Relaxed structures: In0.5Ga0.5P/In0.125Al0.125Ga0.75As0.125P0.875 on GaAs(001)

Each layer is strained to the substrate's lattice, and an alloy is one quasirandom cell.

Bulk In0.125Al0.125Ga0.75As0.125P0.875, strained in its (001) plane (2 Al, 2 As, 12 Ga, 2 In and 14 P atoms), relaxed in r2SCAN+rVV10:
32
Lattice="7.9917 0 0 0 7.9917 0 0 0 10.795" pbc="T T T"
Ga 4.016 4.019 0.657
Ga 7.969 4.06 0.69
In 7.973 7.934 0.689
Ga 4.012 7.969 0.656
P 5.984 4.007 2.034
P 2.004 4.098 1.954
P 2.102 7.89 2.037
P 5.888 7.988 2.119
In 2.012 2.018 3.397
Al 5.974 2.024 3.392
Ga 2.026 5.975 3.401
Ga 5.97 5.971 3.396
P 4.004 5.971 4.74
P 7.986 5.986 4.714
P 4.096 2.016 4.816
P 7.887 2.006 4.791
Ga 4.014 4.016 6.089
Ga 7.974 4.011 6.092
Ga 4.054 7.968 6.058
Al 7.931 7.978 6.056
P 2.019 4.002 7.386
P 5.974 4.012 7.413
As 2.002 7.984 7.406
P 5.988 7.971 7.435
Ga 5.935 2.013 8.722
Ga 2.061 2.055 8.746
Ga 5.978 5.974 8.746
Ga 2.019 5.935 8.775
P 7.976 5.895 10.022
P 4.003 2.005 10.133
As 7.988 2.096 10.055
P 4.017 5.986 10.102

A superlattice of the two layers (3 Al, 2 As, 29 Ga, 16 In and 46 P atoms), relaxed in r2SCAN:
96
Lattice="7.9917 0 0 0 7.9917 0 0 0 33.1893" pbc="T T T"
Ga 7.951 4.042 0.627
Ga 4.027 4.025 0.682
Ga 4.035 7.951 0.669
In 7.957 7.957 0.682
P 1.984 4.004 1.899
P 2.114 0.003 2.016
P 5.999 4.103 2.02
P 5.88 7.883 2.136
In 2.04 2.045 3.49
In 5.962 2.035 3.498
In 2.031 5.959 3.493
Ga 5.955 5.953 3.493
P 7.881 5.992 4.844
P 0.007 1.993 4.964
P 4.103 5.886 4.963
P 3.999 2.114 5.082
Ga 4.036 4.038 6.438
In 7.958 4.032 6.429
In 7.949 7.95 6.432
In 4.031 7.961 6.43
P 2.107 4.107 7.795
P 5.889 4.002 7.908
P 1.994 7.881 7.908
P 5.99 0.007 8.021
In 2.03 2.031 9.256
Ga 5.955 2.037 9.275
Ga 2.036 5.958 9.251
Ga 5.963 5.967 9.263
P 0.002 5.885 10.514
P 7.883 2.114 10.619
P 4 5.996 10.621
P 4.1 1.991 10.726
Ga 4.023 4.026 11.966
Ga 7.952 4.036 11.978
Ga 4.037 7.956 12.002
In 7.96 7.962 11.968
P 2.007 3.999 13.217
P 2.096 0.006 13.331
P 5.969 4.099 13.331
P 5.905 7.885 13.448
In 2.043 2.042 14.811
In 5.955 2.034 14.813
In 2.036 5.959 14.802
Ga 5.95 5.951 14.802
P 7.882 5.896 16.152
P 0.003 2.106 16.281
P 4.103 5.974 16.283
P 4 2.006 16.411
Ga 7.955 4.043 17.616
Ga 4.041 7.947 17.648
In 7.954 7.955 17.611
Ga 4.028 4.031 17.658
P 1.986 4.114 18.901
P 6.001 4 19.009
P 2.088 7.872 18.969
P 5.91 7.988 19.1
In 2.008 2.014 20.324
Al 5.981 2.023 20.364
Ga 2.009 5.976 20.356
Ga 5.986 5.966 20.362
P 7.898 2.005 21.747
P 4.001 5.97 21.682
P 7.989 5.985 21.684
P 4.086 2.015 21.76
Ga 4.01 4.016 23.036
Ga 7.978 4.007 23.049
Ga 4.051 7.966 23.003
Al 7.934 7.979 23.011
P 2.019 4.002 24.341
P 5.973 4.012 24.361
As 2.002 7.982 24.355
P 5.987 7.97 24.377
Ga 5.935 2.009 25.663
Ga 2.059 2.052 25.695
Ga 2.015 5.936 25.725
Ga 5.977 5.976 25.695
As 7.985 2.092 27.003
P 7.975 5.898 26.979
P 4.014 5.992 27.046
P 4.004 1.998 27.069
Ga 4.016 4.013 28.371
Ga 7.965 4.055 28.436
In 7.976 7.938 28.444
Ga 4.007 7.972 28.402
P 2.021 4.083 29.675
P 5.961 4.001 29.759
P 2.107 7.898 29.796
P 5.882 7.99 29.863
Al 5.954 2.029 31.13
Ga 2.049 5.952 31.118
Ga 5.947 5.962 31.121
In 2.036 2.032 31.164
P -0.001 5.914 32.366
P 7.873 2.09 32.491
P 4.002 5.97 32.5
P 4.116 2.008 32.61
